Relaxed surfaces of KBi5S8 (C2/m)

Miller indices refer to the conventional cell with roughly a = 21.2 Å, b = 4.0 Å, c = 10.4 Å, beta = 107.0°. A slab's termination, or an adsorbate's site, needn't be the most stable one. Unless it was free, the lattice is the bulk crystal's, which may come from another functional.

A (20-1) slab (20 Bi, 4 K and 32 S atoms), relaxed in r2SCAN with the first 22 atoms held:
56
Lattice="8.1108 0 0 2.0277 12.455 0 0 0 31.5895" pbc="T T F"
Bi 4.055 1.827 12.313
Bi 8.111 1.827 12.313
S 4.055 4.526 13.068
S 8.111 4.526 13.068
S 2.028 1.032 14.287
S 6.083 1.032 14.287
S 4.055 9.474 14.644
S 8.111 9.474 14.644
Bi 2.028 11.364 14.687
Bi 6.083 11.364 14.687
K 2.028 6.745 15.795
K 6.083 6.745 15.795
Bi 2.028 2.126 16.902
Bi 6.083 2.126 16.902
S 4.055 4.017 16.946
S 8.111 4.017 16.946
S 0 0.003 17.303
S 4.055 0.003 17.303
S 4.055 8.965 18.521
S 8.111 8.965 18.521
Bi 4.055 11.663 19.277
Bi 8.111 11.663 19.277
K 2.04 12.317 8.836
Bi 6.079 7.584 8.899
Bi 2.03 7.8 8.984
S 3.948 9.654 8.993
S 8.234 9.663 8.993
S 4.197 5.674 9.165
S 7.981 5.666 9.174
S 2.006 2.197 10.521
S 6.106 2.169 10.482
Bi 6.089 4.847 11.065
Bi 2.015 4.868 11.298
S 6.089 7.706 11.517
S 2.03 7.679 11.599
Bi 4.076 9.635 11.721
Bi 8.096 9.639 11.715
S 6.083 11.5 11.834
S 2.032 11.508 11.858
S 6.079 1.982 19.731
S 2.028 1.991 19.756
Bi 4.035 3.856 19.869
Bi 8.125 3.852 19.875
S 6.081 5.811 19.991
S 2.022 5.784 20.072
Bi 6.096 8.623 20.292
Bi 2.022 8.643 20.524
S 2.004 11.321 21.108
S 6.105 11.293 21.069
S 3.914 7.816 22.425
S 8.24 7.824 22.415
S 4.162 3.836 22.596
S 7.988 3.828 22.596
Bi 6.081 5.691 22.606
Bi 2.032 5.906 22.691
K 6.071 1.173 22.754

A (20-1) slab (10 Bi, 2 K and 16 S atoms), relaxed in r2SCAN with the first 9 atoms held:
28
Lattice="4.0554 0 0 2.0277 12.455 0 0 0 30.4822" pbc="T T F"
Bi 4.055 1.827 12.313
S 4.055 4.526 13.068
S 2.028 1.032 14.287
S 4.055 9.474 14.644
Bi 2.028 11.364 14.687
K 2.028 6.745 15.795
Bi 2.028 2.126 16.902
S 4.055 4.017 16.946
S 4.055 0.003 17.303
K 2.028 12.28 8.868
Bi 2.027 7.716 8.954
S 4.055 9.715 8.953
S 4.055 5.741 9.165
S 2.028 2.163 10.419
Bi 2.028 4.866 11.183
S 2.028 7.684 11.554
Bi 4.054 9.648 11.796
S 2.026 11.493 11.76
S 4.053 8.76 18.545
Bi 4.055 11.385 19.262
S 2.027 1.828 19.621
Bi 4.054 3.682 19.935
S 2.025 5.617 20.063
Bi 2.025 8.418 20.501
S 2.027 11.116 21.02
S 4.053 7.673 22.386
S 4.053 3.705 22.608
Bi 2.025 5.58 22.679

A (001) slab (20 Bi, 4 K and 32 S atoms), relaxed in r2SCAN with the first 34 atoms held:
56
Lattice="8.1108 0 0 2.0277 10.4754 0 0 0 34.6188" pbc="T T F"
Bi 2.028 8.348 12.027
Bi 6.083 8.348 12.027
Bi 2.028 1.228 12.545
Bi 6.083 1.228 12.545
Bi 4.055 4.582 13.062
Bi 8.111 4.582 13.062
S 4.055 7.288 13.91
S 8.111 7.288 13.91
S 2.028 10.433 13.968
S 6.083 10.433 13.968
S 2.028 3.332 14.48
S 6.083 3.332 14.48
Bi 2.028 8.286 15.789
Bi 6.083 8.286 15.789
K 4.055 2.456 17.309
K 8.111 2.456 17.309
S 4.055 9.416 17.252
S 8.111 9.416 17.252
S 2.028 5.971 17.367
S 6.083 5.971 17.367
Bi 4.055 7.1 18.83
Bi 8.111 7.1 18.83
S 2.028 1.579 20.138
S 6.083 1.579 20.138
S 4.055 4.953 20.651
S 8.111 4.953 20.651
S 2.028 8.099 20.709
S 6.083 8.099 20.709
Bi 4.055 0.329 21.556
Bi 8.111 0.329 21.556
Bi 2.028 3.683 22.074
Bi 6.083 3.683 22.074
Bi 4.055 7.038 22.592
Bi 8.111 7.038 22.592
S 1.966 3.287 7.922
S 6.147 3.287 7.926
K 8.108 0.672 8.507
Bi 4.055 4.312 9.186
Bi 8.114 4.466 9.191
S 4.027 9.576 10.645
S 8.14 9.573 10.642
S 4.057 2.512 11.084
S 8.11 2.559 11.07
S 2.046 5.597 11.205
S 6.065 5.611 11.216
S 4.037 9.789 23.414
S 8.129 9.775 23.403
S 4.057 2.352 23.549
S 8.109 2.399 23.534
S 2.056 5.811 23.974
S 6.054 5.814 23.977
Bi 4.053 0.445 25.428
Bi 8.111 0.599 25.433
K 4.059 4.239 26.112
S 2.089 1.624 26.697
S 6.02 1.624 26.693

A (40-1) slab (30 Bi, 6 K and 48 S atoms), relaxed in r2SCAN with the first 30 atoms held:
84
Lattice="8.1108 0 0 2.0277 19.8544 0 0 0 30.6433" pbc="T T F"
Bi 4.055 7.165 12.808
Bi 8.111 7.165 12.808
S 2.028 8.887 13.628
S 6.083 8.887 13.628
S 4.055 12.325 13.684
S 8.111 12.325 13.684
S 2.028 16.013 13.98
S 6.083 16.013 13.98
Bi 4.055 18.117 14.47
Bi 8.111 18.117 14.47
Bi 2.028 11.237 15.179
Bi 6.083 11.237 15.179
K 2.028 2.936 15.322
K 6.083 2.936 15.322
S 2.028 19.829 15.273
S 6.083 19.829 15.273
S 4.055 5.897 15.37
S 8.111 5.897 15.37
Bi 4.055 14.489 15.465
Bi 8.111 14.489 15.465
Bi 2.028 7.609 16.173
Bi 6.083 7.609 16.173
S 4.055 9.713 16.664
S 8.111 9.713 16.664
S 2.028 13.401 16.959
S 6.083 13.401 16.959
S 4.055 16.839 17.015
S 8.111 16.839 17.015
Bi 2.028 18.561 17.836
Bi 6.083 18.561 17.836
Bi 4.058 15.683 7.956
S 2.032 0.863 8.541
S 6.09 0.817 8.555
S 2.015 17.069 8.55
S 6.102 17.066 8.551
S 3.937 4.833 8.745
S 8.229 4.835 8.746
Bi 2.031 6.597 9.371
Bi 6.085 6.758 9.523
Bi 2.092 19.604 10.028
Bi 6.027 19.605 10.031
Bi 6.092 2.987 10.096
Bi 2.034 3.119 10.083
S 4.058 14.211 10.083
S 4.146 8.489 10.393
S 8.02 8.49 10.392
S 8.115 14.202 10.554
Bi 6.216 15.941 11.05
Bi 1.9 15.941 11.052
K 2.002 11.132 11.18
K 6.103 11.148 11.166
S 8.113 17.975 11.533
S 4.112 2.021 11.636
S 8.059 2.02 11.638
S 4.06 18.257 11.673
S 2.028 5.531 11.78
S 6.084 5.495 11.795
S 6.083 0.376 18.848
S 2.027 0.34 18.863
S 4.107 3.851 19.005
S 8.054 3.851 19.008
S 2.023 7.469 18.971
S 6.081 7.751 19.11
K 4.082 14.594 19.463
K 8.091 14.578 19.478
Bi 4.183 9.785 19.592
Bi 7.978 9.785 19.594
S 6.079 11.524 20.089
S 1.937 17.237 20.25
S 6.174 17.236 20.251
Bi 6.075 2.885 20.547
Bi 2.022 2.752 20.56
Bi 3.991 6.122 20.615
Bi 8.167 6.121 20.613
S 2.025 11.515 20.56
Bi 8.109 18.968 21.121
Bi 4.052 19.129 21.272
S 0.119 1.039 21.899
S 3.938 1.037 21.897
S 2.024 5.009 22.102
S 6.076 5.055 22.088
S 4.068 8.657 22.093
S 8.092 8.66 22.093
Bi 2.025 10.043 22.688
